Relaxed structures: Cmcm TaB(010) on R-3 BaSnF6(10-10)

5 cells of TaB(010) on 1 of BaSnF6(10-10), with [10-2] along [0001]; the film is strained by +3.9% and +0.0% in the plane and −0.7% along its normal. The learned potential PET-MAD placed the film on the substrate, for up to three pairs of terminations. DFT then relaxed up to 6 Å on each side of the interface, with the rest of the substrate held and the rest of the film rigid, and the same atoms of each slab alone.

The interface (30 B, 9 Ba, 54 F, 9 Sn and 30 Ta atoms), relaxed in r2SCAN+rVV10:
132
Lattice="7.3183 0 0 0 7.32 0 0 0 46.08" pbc="T T F"
F 4.751 7.032 6.631
F 0.139 1.068 6.986
F 0.073 5.905 7.706
Sn 6.116 0.057 8.007
Ba 2.408 7.28 8.217
F 4.872 1.552 8.486
F 7.182 3.288 8.812
F 2.455 4.726 9.036
F 4.919 6.193 9.114
F 7.251 0.455 9.609
F 2.405 2.183 9.688
Sn 1.196 3.681 10.173
Ba 4.909 3.658 10.252
F 0.045 5.209 10.661
F 2.436 6.918 10.88
F 4.852 1.095 11.261
F 0.043 2.609 11.382
F 2.478 4.051 11.638
F 4.881 5.833 11.965
Ba 7.302 0.028 12.33
Sn 3.655 0.002 12.388
F 2.428 1.502 12.765
F 4.867 3.245 12.996
F 0.012 4.747 13.384
F 2.428 6.233 13.484
F 4.891 0.415 13.872
F 0.012 2.158 14.102
Ba 2.439 3.66 14.49
Sn 6.099 3.66 14.49
F 4.867 5.162 14.878
F 7.307 6.905 15.109
F 2.451 1.087 15.497
F 4.867 2.573 15.597
F 0.012 4.075 15.985
F 2.451 5.818 16.216
Sn 1.22 0 16.603
Ba 4.879 0 16.603
F 7.307 1.502 16.991
F 2.428 3.245 17.222
F 4.891 4.747 17.61
F 7.307 6.233 17.71
F 2.451 0.415 18.098
F 4.891 2.158 18.329
Ba 0 3.66 18.717
Sn 3.659 3.66 18.717
F 2.428 5.162 19.104
F 4.867 6.905 19.335
F 0.012 1.087 19.723
F 2.428 2.573 19.823
F 4.891 4.075 20.211
F 0.034 5.812 20.411
Sn 6.126 7.29 20.812
Ba 2.481 0.026 20.865
F 4.934 1.461 21.333
F 0.019 3.321 21.426
F 2.423 4.875 21.904
F 4.968 6.216 22.006
F 0.095 0.365 22.268
F 2.442 2.189 22.483
Sn 1.223 3.692 22.94
Ba 4.854 3.607 23.09
F 7.25 5.121 23.436
F 7.287 2.54 23.92
F 2.591 7.17 24.177
F 2.493 3.963 24.385
F 4.78 1.34 24.561
Ba 0.045 0.067 24.918
Sn 3.304 0.846 25.889
F 5.519 6.428 26.345
F 6.693 2.188 26.409
F 4.259 3.966 26.365
F 0.777 5.216 26.367
Ta 3.906 3.745 28.247
Ta 6.795 2.342 28.341
Ta 0.991 5.296 28.314
Ta 5.27 6.771 28.293
Ta 2.509 0.885 28.382
B 0.208 0.148 29.023
B 4.672 1.635 29.118
B 1.674 3.105 29.055
B 6.092 4.542 29.054
B 3.173 5.955 29.074
B 6.08 0.884 30.128
B 3.17 2.35 30.125
B 0.238 3.821 30.11
B 4.616 5.258 30.072
B 1.708 6.749 30.107
Ta 3.902 0.15 30.829
Ta 0.948 1.609 30.802
Ta 5.361 3.088 30.831
Ta 2.424 4.544 30.824
Ta 6.822 6.016 30.79
Ta 6.089 0.886 32.647
Ta 3.16 2.348 32.645
Ta 0.233 3.815 32.644
Ta 4.627 5.283 32.648
Ta 1.699 6.74 32.639
B 3.893 0.154 33.347
B 0.966 1.618 33.347
B 5.357 3.082 33.347
B 2.43 4.546 33.347
B 6.82 6.01 33.347
B 2.429 0.887 34.421
B 6.82 2.351 34.421
B 3.892 3.815 34.421
B 0.965 5.279 34.421
B 5.356 6.743 34.421
Ta 0.234 0.156 35.12
Ta 4.625 1.62 35.12
Ta 1.697 3.084 35.12
Ta 6.088 4.548 35.12
Ta 3.161 6.012 35.12
Ta 2.429 0.885 36.922
Ta 6.82 2.349 36.922
Ta 3.893 3.813 36.922
Ta 0.966 5.277 36.922
Ta 5.357 6.741 36.922
B 0.234 0.153 37.645
B 4.625 1.617 37.645
B 1.697 3.081 37.645
B 6.088 4.545 37.645
B 3.161 6.009 37.645
B 6.086 0.885 38.682
B 3.159 2.349 38.682
B 0.232 3.813 38.682
B 4.623 5.277 38.682
B 1.696 6.741 38.682
Ta 3.892 0.154 39.364
Ta 0.964 1.618 39.364
Ta 5.355 3.082 39.364
Ta 2.428 4.546 39.364
Ta 6.819 6.01 39.364

The strained slab of Cmcm TaB(010) alone (30 B and 30 Ta atoms), relaxed in r2SCAN+rVV10:
60
Lattice="7.3183 0 0 0 7.32 0 0 0 24" pbc="T T F"
Ta 2.443 0.898 6.484
Ta 6.834 2.364 6.484
Ta 3.907 3.828 6.484
Ta 0.979 5.291 6.484
Ta 5.37 6.754 6.484
B 0.247 0.167 7.196
B 4.638 1.631 7.196
B 1.711 3.095 7.196
B 6.102 4.559 7.197
B 3.175 6.023 7.197
B 6.103 0.899 8.202
B 3.175 2.363 8.202
B 0.248 3.827 8.203
B 4.639 5.291 8.203
B 1.712 6.755 8.203
Ta 3.907 0.167 8.924
Ta 0.98 1.631 8.924
Ta 5.371 3.095 8.924
Ta 2.443 4.559 8.924
Ta 6.834 6.023 8.924
Ta 6.103 0.899 10.766
Ta 3.175 2.363 10.766
Ta 0.248 3.827 10.766
Ta 4.639 5.291 10.766
Ta 1.711 6.755 10.766
B 3.907 0.167 11.465
B 0.98 1.631 11.465
B 5.371 3.095 11.465
B 2.444 4.559 11.465
B 6.835 6.023 11.465
B 2.443 0.899 12.539
B 6.834 2.364 12.539
B 3.906 3.827 12.539
B 0.979 5.292 12.539
B 5.37 6.755 12.539
Ta 0.248 0.168 13.238
Ta 4.639 1.632 13.238
Ta 1.711 3.096 13.238
Ta 6.102 4.56 13.238
Ta 3.175 6.024 13.238
Ta 2.444 0.898 15.041
Ta 6.835 2.362 15.041
Ta 3.907 3.826 15.041
Ta 0.98 5.29 15.041
Ta 5.371 6.754 15.041
B 0.248 0.166 15.763
B 4.639 1.63 15.763
B 1.711 3.094 15.763
B 6.102 4.558 15.763
B 3.175 6.022 15.763
B 6.101 0.898 16.8
B 3.173 2.362 16.8
B 0.246 3.826 16.8
B 4.637 5.29 16.8
B 1.71 6.754 16.8
Ta 3.906 0.167 17.482
Ta 0.978 1.631 17.482
Ta 5.37 3.095 17.482
Ta 2.442 4.559 17.482
Ta 6.833 6.023 17.482

The interface (30 B, 9 Ba, 54 F, 9 Sn and 30 Ta atoms), relaxed in r2SCAN+rVV10:
132
Lattice="7.3183 0 0 0 7.32 0 0 0 46.08" pbc="T T F"
F 4.751 7.032 6.518
F 0.139 1.068 6.873
F 0.073 5.905 7.594
Sn 6.116 0.057 7.895
Ba 2.408 7.28 8.104
F 4.872 1.552 8.374
F 7.182 3.288 8.699
F 2.455 4.726 8.924
F 4.919 6.193 9.001
F 7.251 0.455 9.497
F 2.405 2.183 9.575
Sn 1.196 3.681 10.06
Ba 4.909 3.658 10.14
F 0.045 5.209 10.549
F 2.436 6.918 10.768
F 4.852 1.095 11.149
F 0.043 2.609 11.269
F 2.478 4.051 11.526
F 4.881 5.833 11.853
Ba 7.302 0.028 12.218
Sn 3.655 0.002 12.276
F 2.428 1.502 12.653
F 4.867 3.245 12.883
F 0.012 4.747 13.271
F 2.428 6.233 13.372
F 4.891 0.415 13.76
F 0.012 2.158 13.99
Ba 2.439 3.66 14.378
Sn 6.099 3.66 14.378
F 4.867 5.162 14.766
F 7.307 6.905 14.996
F 2.451 1.087 15.384
F 4.867 2.573 15.485
F 0.012 4.075 15.873
F 2.451 5.818 16.103
Sn 1.22 0 16.491
Ba 4.879 0 16.491
F 7.307 1.502 16.879
F 2.428 3.245 17.11
F 4.891 4.747 17.497
F 7.307 6.233 17.598
F 2.451 0.415 17.986
F 4.891 2.158 18.216
Ba 0 3.66 18.604
Sn 3.659 3.66 18.604
F 2.428 5.162 18.992
F 4.867 6.905 19.223
F 0.012 1.087 19.61
F 2.428 2.573 19.711
F 4.891 4.075 20.099
F 0.02 5.802 20.309
Ba 2.504 0.007 20.745
Sn 6.122 7.298 20.687
F 4.92 1.469 21.171
F 7.312 3.225 21.364
F 2.389 4.814 21.759
F 4.97 6.225 21.869
F 0.133 0.41 22.099
F 2.428 2.154 22.425
Sn 1.213 3.646 22.846
Ba 4.813 3.617 23.016
F 7.227 5.083 23.252
F 7.309 2.576 23.991
F 2.547 7.088 23.95
F 4.703 1.112 24.097
F 2.45 4.082 24.283
Ba 7.317 7.294 24.61
F 4.88 5.773 24.856
Sn 3.742 0.003 25.561
F 2.881 1.867 25.97
F 1.661 6.238 26.145
F 5.684 0.757 26.248
B 3.682 7.075 27.886
B 0.73 1.258 27.985
B 5.125 2.77 28.011
B 2.188 4.142 27.99
B 6.593 5.617 27.974
Ta 2.898 2.011 28.14
Ta 1.417 6.367 28.212
Ta 5.882 0.537 28.337
Ta 0.004 3.449 28.427
Ta 4.399 4.891 28.407
Ta 3.654 7.121 30.198
Ta 0.712 1.255 30.282
Ta 5.123 2.726 30.289
Ta 2.181 4.188 30.269
Ta 6.568 5.653 30.295
B 5.833 0.526 30.887
B 2.914 1.989 30.892
B 7.308 3.457 30.901
B 4.372 4.927 30.886
B 1.459 6.382 30.886
B 4.381 1.241 32.039
B 2.931 5.657 32.031
B 1.472 2.716 32.051
B 5.859 4.178 32.056
B 0.003 7.108 32.06
Ta 2.199 0.52 32.726
Ta 6.586 1.982 32.724
Ta 3.653 3.448 32.727
Ta 0.737 4.919 32.728
Ta 5.114 6.377 32.721
Ta 4.39 1.254 34.539
Ta 1.463 2.717 34.539
Ta 5.853 4.181 34.539
Ta 2.926 5.646 34.539
Ta 7.317 7.109 34.539
B 2.195 0.521 35.225
B 6.586 1.985 35.225
B 3.658 3.449 35.225
B 0.731 4.913 35.225
B 5.122 6.377 35.225
B 0.731 1.252 36.35
B 5.122 2.716 36.35
B 2.195 4.181 36.35
B 6.586 5.644 36.35
B 3.658 7.108 36.35
Ta 5.856 0.52 36.986
Ta 2.928 1.984 36.986
Ta 0.001 3.448 36.986
Ta 4.392 4.912 36.986
Ta 1.465 6.376 36.986
Ta 0.733 1.252 38.896
Ta 5.124 2.716 38.896
Ta 2.196 4.18 38.896
Ta 6.587 5.644 38.896
Ta 3.66 7.108 38.896
B 5.856 0.52 39.253
B 2.928 1.984 39.253
B 0.001 3.448 39.253
B 4.392 4.912 39.253
B 1.465 6.376 39.253

The strained slab of Cmcm TaB(010) alone (30 B and 30 Ta atoms), relaxed in r2SCAN+rVV10:
60
Lattice="7.3183 0 0 0 7.32 0 0 0 25.6" pbc="T T F"
B 0.798 1.181 7.128
B 5.189 2.645 7.128
B 2.261 4.109 7.128
B 6.652 5.573 7.128
B 3.725 7.037 7.128
Ta 5.921 0.449 7.53
Ta 2.993 1.913 7.53
Ta 0.066 3.377 7.53
Ta 4.457 4.841 7.53
Ta 1.53 6.305 7.53
Ta 0.798 1.182 9.435
Ta 5.189 2.646 9.435
Ta 2.261 4.11 9.435
Ta 6.652 5.574 9.435
Ta 3.725 7.038 9.435
B 5.921 0.449 10.049
B 2.993 1.913 10.049
B 0.066 3.377 10.049
B 4.457 4.841 10.049
B 1.53 6.305 10.049
B 4.457 1.182 11.216
B 1.53 2.646 11.216
B 5.921 4.11 11.216
B 2.993 5.574 11.216
B 0.066 7.038 11.216
Ta 2.261 0.449 11.889
Ta 6.652 1.913 11.889
Ta 3.725 3.377 11.889
Ta 0.798 4.841 11.889
Ta 5.189 6.305 11.889
Ta 4.457 1.182 13.705
Ta 1.53 2.646 13.705
Ta 5.921 4.11 13.705
Ta 2.993 5.574 13.705
Ta 0.066 7.038 13.705
B 2.262 0.449 14.39
B 6.653 1.913 14.39
B 3.725 3.377 14.39
B 0.798 4.841 14.39
B 5.189 6.305 14.39
B 0.798 1.181 15.515
B 5.189 2.645 15.515
B 2.262 4.109 15.515
B 6.653 5.573 15.515
B 3.726 7.037 15.515
Ta 5.923 0.449 16.152
Ta 2.995 1.913 16.152
Ta 0.068 3.377 16.152
Ta 4.459 4.841 16.152
Ta 1.532 6.305 16.152
Ta 0.8 1.181 18.061
Ta 5.191 2.645 18.061
Ta 2.264 4.109 18.061
Ta 6.654 5.573 18.061
Ta 3.727 7.037 18.061
B 5.923 0.448 18.418
B 2.995 1.912 18.418
B 0.068 3.376 18.418
B 4.459 4.84 18.418
B 1.532 6.304 18.418
